Relaxed structures: Pm-3m NiAl(110) on Cmcm ZrSi2(021)

8 cells of NiAl(110) on 3 of ZrSi2(021), with [1-1-1] along [31-2]; the film is strained by +2.2% and −3.4% in the plane and +1.4% along its normal. The learned potential PET-MAD placed the film on the substrate, for up to three pairs of terminations. DFT then relaxed up to 6 Å on each side of the interface, with the rest of the substrate held and the rest of the film rigid, and the same atoms of each slab alone.

The interface (48 Al, 48 Ni, 48 Si and 24 Zr atoms), relaxed in r2SCAN+rVV10:
168
Lattice="5.523 8.2624 0 -5.523 8.2624 0 0 0 38.4" pbc="T T F"
Si -1.838 4.925 7.184
Si 1.844 4.925 7.184
Si 0.003 13.188 7.184
Si -3.679 9.341 7.657
Si 0.003 9.341 7.657
Si 3.685 9.341 7.657
Zr -3.68 6.698 8.259
Zr 0.002 6.698 8.259
Zr 3.685 6.698 8.259
Zr 0 3.138 8.418
Zr -1.842 11.4 8.418
Zr 1.84 11.4 8.418
Si 0.003 0.389 9.124
Si -1.838 8.651 9.124
Si 1.844 8.651 9.124
Si -1.84 5.122 9.507
Si 1.842 5.122 9.507
Si 0.001 13.384 9.507
Si -1.842 2.916 10.434
Si 1.84 2.916 10.434
Si -0.001 11.178 10.434
Si -3.682 7.768 10.859
Si 0 7.768 10.859
Si 3.682 7.768 10.859
Zr 0 5.053 11.521
Zr -1.841 13.316 11.521
Zr 1.841 13.316 11.521
Zr -0.001 1.437 11.786
Zr -1.842 9.699 11.786
Zr 1.84 9.699 11.786
Si -1.841 6.973 12.457
Si 1.841 6.973 12.457
Si 0 15.236 12.457
Si -1.841 3.534 12.799
Si 1.841 3.534 12.799
Si 0 11.796 12.799
Si -3.682 9.602 13.757
Si 0 9.602 13.757
Si 3.682 9.602 13.757
Si -3.682 6.163 14.099
Si 0 6.163 14.099
Si 3.682 6.163 14.099
Zr -0.004 3.441 14.787
Zr -1.835 11.688 14.775
Zr 1.84 11.679 14.773
Zr 0.004 16.351 15.04
Zr -1.844 8.081 15.059
Zr 1.84 8.08 15.07
Si -1.86 5.356 15.736
Si 1.851 5.356 15.742
Si 0.009 13.616 15.701
Si 0.002 10.135 16.096
Si -3.691 10.197 16.082
Si 3.68 10.177 16.096
Si -3.711 8.012 17.038
Si 3.73 7.978 17.025
Si -0.022 7.904 17.06
Si -0.011 4.575 17.441
Si 1.806 12.738 17.372
Si -1.776 12.781 17.374
Zr -1.862 10.004 18.026
Zr 0.015 1.837 18.076
Zr 1.833 9.919 18.077
Zr -1.954 6.418 18.338
Zr 1.914 6.432 18.309
Zr 0.037 14.697 18.295
Si -1.991 3.711 18.937
Si 1.983 3.769 18.875
Si 0.023 11.941 18.908
Si 3.797 8.365 19.306
Si -0.144 8.238 19.352
Si -3.77 8.44 19.351
Ni 0.037 4.446 19.901
Ni -2.074 8.617 20.728
Ni 0.004 0.338 20.798
Ni 2.733 4.553 20.93
Al -3.864 6.539 20.93
Al -3.94 10.589 20.93
Al 1.628 10.906 20.925
Al -1.127 2.468 21.015
Ni -2.423 4.599 21.001
Al 4.216 6.505 20.965
Al -1.17 10.832 20.954
Ni 0.183 12.894 20.964
Al -1.016 6.493 21.106
Al 1.536 6.639 21.154
Ni 2.847 8.761 21.212
Ni 0.368 8.847 21.336
Al -3.91 8.62 22.925
Ni 0.214 14.856 22.925
Al -1.123 4.526 23.047
Al 1.555 4.534 23.034
Ni -2.517 6.59 22.997
Ni -2.609 10.762 22.973
Ni 0.214 10.794 23.009
Ni 3.018 10.775 23.007
Al -1.206 12.803 22.99
Al 1.609 12.815 22.997
Ni 0.249 2.41 23.061
Ni 2.964 6.588 23.065
Al 4.376 8.642 23.059
Al -1.196 8.707 23.083
Ni 0.217 6.66 23.163
Al 1.634 8.703 23.259
Ni 0.25 0.408 25.067
Al -1.158 2.463 25.088
Al 1.611 2.468 25.088
Ni -2.553 4.509 25.081
Ni 0.221 4.531 25.076
Ni 2.984 4.535 25.079
Al -3.934 6.581 25.052
Al -1.189 6.586 25.117
Al 1.612 6.597 25.137
Al 4.385 6.584 25.074
Ni 0.174 8.645 25.137
Ni -2.582 8.651 25.073
Al -1.177 10.728 25.064
Al 1.601 10.728 25.091
Ni 0.215 12.759 25.05
Ni 3.035 8.657 25.157
Ni 0.219 2.467 27.145
Al -1.162 4.532 27.134
Al 1.599 4.532 27.134
Ni -2.542 6.598 27.145
Ni 0.219 6.598 27.145
Ni 2.981 6.598 27.145
Al -3.924 8.664 27.134
Al -1.162 8.664 27.134
Al 1.599 8.664 27.134
Al 4.361 8.664 27.134
Ni -2.542 10.729 27.145
Ni 0.219 10.729 27.145
Ni 2.981 10.729 27.145
Al -1.162 12.795 27.134
Al 1.599 12.795 27.134
Ni 0.219 14.86 27.145
Ni 0.218 0.401 29.14
Ni -2.544 4.532 29.14
Ni 0.218 4.532 29.14
Ni 2.979 4.532 29.14
Ni -2.544 8.663 29.14
Ni 0.218 8.663 29.14
Ni 2.98 8.663 29.14
Ni 0.218 12.794 29.14
Al -1.163 2.467 29.192
Al 1.599 2.467 29.192
Al -3.924 6.598 29.192
Al -1.163 6.598 29.192
Al 1.599 6.598 29.192
Al 4.361 6.598 29.192
Al -1.162 10.729 29.192
Al 1.599 10.729 29.192
Ni 0.219 2.469 31.147
Ni -2.543 6.6 31.147
Ni 0.219 6.6 31.147
Ni 2.98 6.6 31.147
Ni -2.543 10.732 31.147
Ni 0.219 10.732 31.147
Ni 2.98 10.732 31.147
Ni 0.219 14.863 31.147
Al -1.163 4.536 31.276
Al 1.599 4.536 31.276
Al -3.924 8.667 31.276
Al -1.163 8.667 31.276
Al 1.599 8.667 31.276
Al 4.36 8.667 31.276
Al -1.163 12.799 31.276
Al 1.599 12.799 31.276

The strained slab of Pm-3m NiAl(110) alone (48 Al and 48 Ni atoms), relaxed in r2SCAN+rVV10:
96
Lattice="5.523 8.2624 0 -5.523 8.2624 0 0 0 24" pbc="T T F"
Al -1.164 2.452 6.803
Al 1.598 2.452 6.803
Al -3.925 6.583 6.803
Al -1.164 6.583 6.803
Al 1.598 6.583 6.803
Al 4.359 6.583 6.803
Al -1.164 10.714 6.803
Al 1.598 10.714 6.803
Ni 0.217 0.387 6.992
Ni -2.545 4.518 6.992
Ni 0.217 4.518 6.992
Ni 2.979 4.518 6.992
Ni -2.545 8.649 6.992
Ni 0.217 8.649 6.992
Ni 2.979 8.649 6.992
Ni 0.217 12.78 6.992
Ni 0.217 2.451 8.93
Al -1.164 4.517 8.932
Al 1.598 4.517 8.932
Ni -2.544 6.583 8.93
Ni 0.217 6.583 8.93
Ni 2.979 6.583 8.93
Al -3.925 8.649 8.932
Al -1.164 8.649 8.932
Al 1.598 8.649 8.932
Al 4.359 8.649 8.932
Ni -2.544 10.714 8.93
Ni 0.217 10.714 8.93
Ni 2.979 10.714 8.93
Al -1.164 12.78 8.932
Al 1.598 12.78 8.932
Ni 0.217 14.845 8.93
Ni 0.217 0.387 10.959
Al -1.164 2.452 10.976
Al 1.598 2.452 10.976
Ni -2.544 4.518 10.959
Ni 0.217 4.518 10.959
Ni 2.979 4.518 10.959
Al -3.925 6.583 10.976
Al -1.164 6.583 10.976
Al 1.598 6.583 10.976
Al 4.359 6.583 10.976
Ni -2.544 8.649 10.959
Ni 0.217 8.649 10.959
Ni 2.979 8.649 10.959
Al -1.164 10.715 10.976
Al 1.598 10.715 10.976
Ni 0.217 12.78 10.959
Ni 0.217 2.452 13.026
Al -1.164 4.518 13.015
Al 1.597 4.518 13.015
Ni -2.544 6.583 13.026
Ni 0.218 6.583 13.026
Ni 2.979 6.583 13.026
Al -3.925 8.649 13.015
Al -1.164 8.649 13.015
Al 1.598 8.649 13.015
Al 4.359 8.649 13.015
Ni -2.544 10.715 13.026
Ni 0.218 10.715 13.026
Ni 2.979 10.715 13.026
Al -1.164 12.781 13.015
Al 1.597 12.781 13.015
Ni 0.218 14.846 13.026
Ni 0.216 0.386 15.021
Ni -2.545 4.518 15.021
Ni 0.216 4.518 15.021
Ni 2.978 4.518 15.021
Ni -2.545 8.649 15.021
Ni 0.216 8.649 15.021
Ni 2.978 8.649 15.021
Ni 0.216 12.78 15.021
Al -1.164 2.453 15.073
Al 1.597 2.453 15.073
Al -3.926 6.584 15.073
Al -1.164 6.584 15.073
Al 1.597 6.584 15.073
Al 4.359 6.584 15.073
Al -1.164 10.715 15.073
Al 1.597 10.715 15.073
Ni 0.217 2.455 17.029
Ni -2.545 6.586 17.029
Ni 0.217 6.586 17.029
Ni 2.978 6.586 17.029
Ni -2.545 10.717 17.029
Ni 0.217 10.717 17.029
Ni 2.978 10.717 17.029
Ni 0.217 14.848 17.029
Al -1.164 4.522 17.157
Al 1.597 4.522 17.157
Al -3.926 8.653 17.157
Al -1.164 8.653 17.157
Al 1.597 8.653 17.157
Al 4.359 8.653 17.157
Al -1.164 12.784 17.157
Al 1.597 12.784 17.157
